Relaxed structures: In0.4375Ga0.5625As0.75P0.25/In0.4375Al0.5Ga0.0625As on In0.375Al0.625As(001)

Each layer is strained to the substrate's lattice, and an alloy is one quasirandom cell.

Bulk In0.4375Ga0.5625As0.75P0.25, strained in its (001) plane (12 As, 9 Ga, 7 In and 4 P atoms), relaxed in r2SCAN+rVV10:
32
Lattice="8.235 0 0 0 8.235 0 0 0 11.498" pbc="T T T"
Ga 8.197 8.147 0.736
Ga 4.149 8.156 0.731
In 0.003 4.207 0.783
In 4.117 4.206 0.772
As 2.075 8.098 2.066
As 6.152 8.206 2.175
P 2.068 4.243 2.257
As 6.17 4.125 2.364
In 2.083 2.044 3.557
Ga 6.155 2.003 3.614
Ga 2.123 6.179 3.606
Ga 6.115 6.215 3.65
As 0.008 6.267 4.906
As 8.142 1.958 5.019
P 4.115 6.187 4.992
As 4.213 2.057 5.105
Ga 4.158 4.212 6.402
In 8.202 4.157 6.435
Ga 4.142 8.152 6.376
Ga 8.204 8.183 6.4
As 2.059 8.207 7.688
As 2.167 4.145 7.831
As 6.168 8.111 7.806
As 6.075 4.251 7.948
In 2.081 2.003 9.302
In 6.154 2.018 9.318
In 2.071 6.236 9.387
Ga 6.161 6.234 9.397
P 4.222 6.285 10.785
P 8.129 6.269 10.766
As 0.007 1.974 10.885
As 4.11 1.966 10.91

A superlattice of the two layers (14 Al, 42 As, 15 Ga, 19 In and 6 P atoms), relaxed in r2SCAN:
96
Lattice="8.235 0 0 0 8.235 0 0 0 34.8411" pbc="T T T"
Ga 4.142 8.198 0.646
In 0.011 4.168 0.738
Ga 8.207 8.188 0.688
In 4.109 4.152 0.755
As 2.085 8.145 2.023
As 6.146 8.207 2.118
P 2.062 4.219 2.237
As 6.177 4.13 2.331
In 2.083 2.047 3.571
Ga 6.155 2.004 3.586
Ga 2.125 6.188 3.553
Ga 6.116 6.222 3.616
As 0.013 6.273 4.878
As 8.133 1.958 5.014
P 4.114 6.191 4.966
As 4.224 2.059 5.099
Ga 4.161 4.22 6.399
In 8.203 4.166 6.428
Ga 4.145 8.15 6.369
Ga 8.203 8.181 6.393
As 2.06 8.207 7.688
As 2.168 4.147 7.838
As 6.171 8.108 7.809
As 6.078 4.256 7.957
In 2.082 2 9.316
In 6.156 2.015 9.329
In 2.07 6.242 9.401
Ga 6.162 6.24 9.416
P 4.222 6.298 10.81
P 8.129 6.268 10.793
As 4.111 1.946 10.932
As 0.008 1.972 10.909
In 0 4.205 12.317
In 4.117 4.2 12.266
Ga 4.153 8.15 12.293
Ga 8.197 8.145 12.27
As 2.06 8.092 13.629
As 6.173 8.203 13.745
P 2.086 4.255 13.769
As 6.146 4.12 13.879
In 2.081 2.066 15.08
Ga 6.155 2.021 15.175
Ga 2.122 6.158 15.172
Ga 6.117 6.187 15.205
As 8.233 6.106 16.489
As 8.162 2.124 16.57
P 4.125 6.195 16.573
As 4.189 2.025 16.659
Al 4.145 4.181 17.918
Al 8.202 4.144 17.953
Al 4.14 8.158 17.994
In 8.214 8.202 18.04
As 2.065 4.211 19.263
As 6.163 4.141 19.368
As 2.17 8.137 19.459
As 6.065 8.218 19.544
Al 6.148 2.115 20.825
Al 2.075 6.112 20.828
In 2.086 2.119 20.859
Al 6.157 6.124 20.85
As 0.001 6.081 22.198
As 4.113 6.055 22.229
As 4.239 2.163 22.347
As 8.119 2.153 22.297
Ga 8.195 4.15 23.742
Al 4.143 4.148 23.761
In 4.152 8.192 23.766
In 8.197 8.203 23.76
As 2.061 4.122 25.079
As 6.159 4.233 25.192
As 2.056 0.005 25.3
As 6.176 8.131 25.414
In 2.081 2.134 26.79
In 6.156 2.13 26.785
In 2.08 6.111 26.792
Al 6.162 6.115 26.787
As 8.126 6.035 28.239
As 4.234 6.138 28.328
As 4.121 2.085 28.44
As 0 2.189 28.352
Al 4.158 8.202 29.725
In 8.194 8.198 29.713
Al 4.15 4.143 29.803
Al 8.202 4.148 29.8
As 2.055 4.233 31.137
As 2.155 8.122 31.123
As 6.079 0.008 31.26
As 6.179 4.111 31.256
In 2.066 2.042 32.607
Al 2.074 6.199 32.621
Al 6.163 6.189 32.623
Al 6.167 2.047 32.665
As 4.125 6.235 34.004
As 8.23 6.265 33.983
As 4.198 1.996 34.119
As 8.154 1.976 34.118
